Relaxed surfaces of TiSi2 (Cmcm)

Miller indices refer to the conventional cell with roughly a = 3.5 Å, b = 13.5 Å, c = 3.6 Å. A slab's termination, or an adsorbate's site, needn't be the most stable one. Unless it was free, the lattice is the bulk crystal's, which may come from another functional.

A (131) slab (16 Si and 8 Ti atoms), relaxed in r2SCAN:
24
Lattice="5.0154 0 0 -1.2969 7.7312 0 0 0 21.6011" pbc="T T F"
Si 3.08 2.872 7.193
Ti 1.904 0.356 7.52
Si 4.398 0.922 7.457
Si -0.654 5.676 7.468
Si 1.844 5.698 7.465
Ti 0.589 3.326 7.736
Si 0.605 1.521 9.515
Ti 3.098 6.852 9.589
Si -0.639 4.5 9.701
Si 1.86 4.489 9.676
Ti 3.141 2.121 9.78
Si 0.593 7.274 9.871
Si 3.125 0.457 11.73
Ti 0.577 5.61 11.822
Si 1.859 3.242 11.925
Si 4.358 3.231 11.901
Ti 0.621 0.879 12.012
Si 3.114 6.21 12.086
Ti 3.13 4.405 13.865
Si 1.875 2.034 14.136
Si 4.373 2.055 14.133
Si -0.679 6.81 14.144
Ti 1.814 7.376 14.081
Si 0.639 4.859 14.408

A (131) slab with O added as an adsorbate (1 O, 32 Si and 16 Ti atoms), relaxed in r2SCAN with the first 24 atoms held:
49
Lattice="3.7185 7.7312 0 -6.3123 7.7312 0 0 0 21.6011" pbc="T T F"
Si -1.935 2.872 5.943
Si -3.232 10.603 5.943
Si -0.618 0.922 6.207
Si -3.172 5.698 6.215
Si -0.654 5.676 6.218
Si 1.844 5.698 6.215
Si -1.915 8.653 6.207
Si -1.951 13.408 6.218
Ti -4.408 8.087 6.27
Ti 0.607 8.087 6.27
Ti 0.589 3.326 6.486
Ti -0.708 11.058 6.486
Si 0.605 1.521 8.265
Ti -1.918 6.852 8.339
Ti 3.098 6.852 8.339
Si -0.692 9.252 8.265
Si -3.156 4.489 8.426
Si 1.86 4.489 8.426
Si -0.639 4.5 8.451
Ti -3.171 9.852 8.53
Ti 1.844 9.852 8.53
Si -1.936 12.232 8.451
Si -4.422 7.274 8.621
Si 0.593 7.274 8.621
Si -3.193 8.189 10.469
Si 1.819 8.174 10.505
Si -0.668 3.227 10.635
Ti -4.43 5.611 10.57
Ti 0.577 5.612 10.555
Ti -5.686 8.634 10.742
Ti -0.694 8.616 10.749
Si -4.448 10.982 10.669
Si -1.948 10.966 10.657
Si 0.563 10.962 10.674
Si -1.91 6.203 10.848
Si -3.186 13.944 10.844
Ti -1.926 4.368 12.616
Ti -3.168 12.195 12.697
Si -0.698 6.823 12.836
Si -5.628 6.907 12.844
Ti -3.18 7.434 12.839
Si -0.652 2.006 12.884
Ti 1.843 7.256 12.884
Si -4.457 9.748 12.874
Si 0.572 9.721 12.913
Si -1.917 9.807 12.914
Si 0.526 4.613 13.051
Si -0.648 12.665 13.174
O 1.786 5.348 13.892

A (131) slab with O added as an adsorbate (1 O, 32 Si and 16 Ti atoms), relaxed in r2SCAN with the first 24 atoms held:
49
Lattice="3.7185 7.7312 0 -6.3123 7.7312 0 0 0 21.6011" pbc="T T F"
Si -1.935 2.872 5.943
Si -3.232 10.603 5.943
Si -0.618 0.922 6.207
Si -3.172 5.698 6.215
Si -0.654 5.676 6.218
Si 1.844 5.698 6.215
Si -1.915 8.653 6.207
Si -1.951 13.408 6.218
Ti -4.408 8.087 6.27
Ti 0.607 8.087 6.27
Ti 0.589 3.326 6.486
Ti -0.708 11.058 6.486
Si 0.605 1.521 8.265
Ti -1.918 6.852 8.339
Ti 3.098 6.852 8.339
Si -0.692 9.252 8.265
Si -3.156 4.489 8.426
Si 1.86 4.489 8.426
Si -0.639 4.5 8.451
Ti -3.171 9.852 8.53
Ti 1.844 9.852 8.53
Si -1.936 12.232 8.451
Si -4.422 7.274 8.621
Si 0.593 7.274 8.621
Si -3.188 8.176 10.457
Si 1.835 8.172 10.476
Ti -4.426 5.605 10.566
Ti 0.605 5.6 10.556
Si -1.941 10.958 10.627
Si -0.655 3.245 10.674
Si -4.449 10.973 10.662
Si 0.568 10.982 10.71
Si -1.889 6.198 10.806
Ti -5.686 8.623 10.774
Ti -0.676 8.602 10.777
Si -3.181 13.941 10.825
Ti -3.171 12.138 12.585
Ti -1.884 4.485 12.702
Ti -3.156 7.375 12.838
Ti 1.891 7.397 12.849
Si -0.628 2.094 12.903
Si -0.488 6.858 12.856
Si -4.427 9.786 12.904
Si -1.916 9.835 12.852
Si -1.923 14.49 12.869
Si 0.584 9.718 12.951
Si -0.697 12.405 13.082
Si 0.726 4.839 13.159
O -1.796 6.454 13.834

A (010) slab with O added as an adsorbate (1 O, 32 Si and 16 Ti atoms), relaxed in r2SCAN with the first 24 atoms held:
49
Lattice="0 7.1333 0 -7.0522 -3.5666 0 0 0 26.6333" pbc="T T F"
Si -3.526 0.892 6.23
Si 0 0.892 6.23
Si -3.526 4.458 6.23
Si 0 4.458 6.23
Ti -5.289 -0.892 6.717
Ti -1.763 -0.892 6.717
Ti -5.289 2.675 6.717
Ti -1.763 2.675 6.717
Si -5.289 -2.675 8.681
Si -3.526 -0.892 8.687
Si -5.289 0.892 8.681
Si -1.763 0.892 8.681
Si -3.526 2.675 8.687
Si 0 2.675 8.687
Si -1.763 4.458 8.681
Si 0 6.242 8.687
Ti -3.526 0.892 10.682
Ti 0 0.892 10.682
Ti -3.526 4.458 10.682
Ti 0 4.458 10.682
Si -5.289 -0.892 11.277
Si -1.763 -0.892 11.277
Si -5.289 2.675 11.277
Si -1.763 2.675 11.277
Si -5.288 0.892 12.859
Si -1.765 0.89 12.851
Si -5.287 4.457 12.851
Si -1.763 4.458 12.859
Ti -3.533 -0.891 13.443
Ti -3.519 2.676 13.443
Ti 0 2.672 13.447
Ti 0 6.242 13.454
Si -1.776 -0.895 15.441
Si -3.519 0.892 15.443
Si 0 0.89 15.434
Si -5.275 2.672 15.442
Si -3.533 4.459 15.444
Si -5.292 -0.893 15.468
Si -1.76 2.674 15.468
Si 0 4.455 15.451
Ti -5.245 0.892 17.406
Ti -1.725 0.86 17.436
Ti -5.328 4.427 17.437
Ti -1.807 4.459 17.406
Si 0 6.142 17.65
Si -3.55 -0.887 17.921
Si -3.501 2.679 17.921
Si -7.051 -0.662 18.309
O 0 1.336 18.771

A (010) slab with O added as an adsorbate (1 O, 32 Si and 16 Ti atoms), relaxed in r2SCAN with the first 24 atoms held:
49
Lattice="0 7.1333 0 -7.0522 -3.5666 0 0 0 26.6333" pbc="T T F"
Si -3.526 0.892 6.23
Si 0 0.892 6.23
Si -3.526 4.458 6.23
Si 0 4.458 6.23
Ti -5.289 -0.892 6.717
Ti -1.763 -0.892 6.717
Ti -5.289 2.675 6.717
Ti -1.763 2.675 6.717
Si -5.289 -2.675 8.681
Si -3.526 -0.892 8.687
Si -5.289 0.892 8.681
Si -1.763 0.892 8.681
Si -3.526 2.675 8.687
Si 0 2.675 8.687
Si -1.763 4.458 8.681
Si 0 6.242 8.687
Ti -3.526 0.892 10.682
Ti 0 0.892 10.682
Ti -3.526 4.458 10.682
Ti 0 4.458 10.682
Si -5.289 -0.892 11.277
Si -1.763 -0.892 11.277
Si -5.289 2.675 11.277
Si -1.763 2.675 11.277
Si -5.289 -2.675 12.859
Si -5.289 0.892 12.859
Si -1.763 0.894 12.859
Si -1.763 4.456 12.859
Ti -7.039 -0.892 13.44
Ti -3.539 2.675 13.44
Ti -3.527 -0.892 13.462
Ti 0.001 6.242 13.462
Si -7.049 -2.658 15.45
Si -7.049 0.874 15.45
Si -3.529 0.909 15.45
Si -1.763 2.675 15.401
Si -3.529 4.441 15.45
Si -5.28 -0.892 15.465
Si -1.763 -0.892 15.477
Si -5.298 2.675 15.465
Ti -1.763 0.968 17.378
Ti -1.763 4.382 17.378
Ti -5.289 -2.675 17.45
Ti -5.289 0.892 17.45
Si -7.03 -0.892 17.921
Si -3.549 2.675 17.921
Si -3.43 -0.892 17.984
Si -0.096 6.242 17.984
O -1.763 -0.892 18.725

A (010) slab (32 Si and 16 Ti atoms), relaxed in r2SCAN with the first 24 atoms held:
48
Lattice="0 7.1333 0 -7.0522 -3.5666 0 0 0 26.6333" pbc="T T F"
Si -3.526 0.892 6.23
Si 0 0.892 6.23
Si -3.526 4.458 6.23
Si 0 4.458 6.23
Ti -5.289 -0.892 6.717
Ti -1.763 -0.892 6.717
Ti -5.289 2.675 6.717
Ti -1.763 2.675 6.717
Si -5.289 -2.675 8.681
Si -3.526 -0.892 8.687
Si -5.289 0.892 8.681
Si -1.763 0.892 8.681
Si -3.526 2.675 8.687
Si 0 2.675 8.687
Si -1.763 4.458 8.681
Si 0 6.242 8.687
Ti -3.526 0.892 10.682
Ti 0 0.892 10.682
Ti -3.526 4.458 10.682
Ti 0 4.458 10.682
Si -5.289 -0.892 11.277
Si -1.763 -0.892 11.277
Si -5.289 2.675 11.277
Si -1.763 2.675 11.277
Si -5.289 0.89 12.854
Si -1.763 0.891 12.854
Si -5.289 4.457 12.854
Si -1.763 4.457 12.854
Ti -3.525 -0.894 13.452
Ti -3.526 2.673 13.452
Ti 0 2.673 13.452
Ti 0 6.24 13.451
Si -5.289 -0.896 15.452
Si -3.526 0.887 15.45
Si 0 0.887 15.452
Si -5.289 2.67 15.451
Si -1.763 2.671 15.452
Si -3.526 4.454 15.451
Si 0 4.454 15.452
Si -1.762 6.237 15.45
Ti -5.288 0.886 17.423
Ti -1.764 0.885 17.421
Ti -5.289 4.452 17.422
Ti -1.763 4.453 17.423
Si -7.051 -0.896 17.885
Si -3.525 -0.898 17.888
Si -3.526 2.669 17.888
Si 0 6.238 17.888
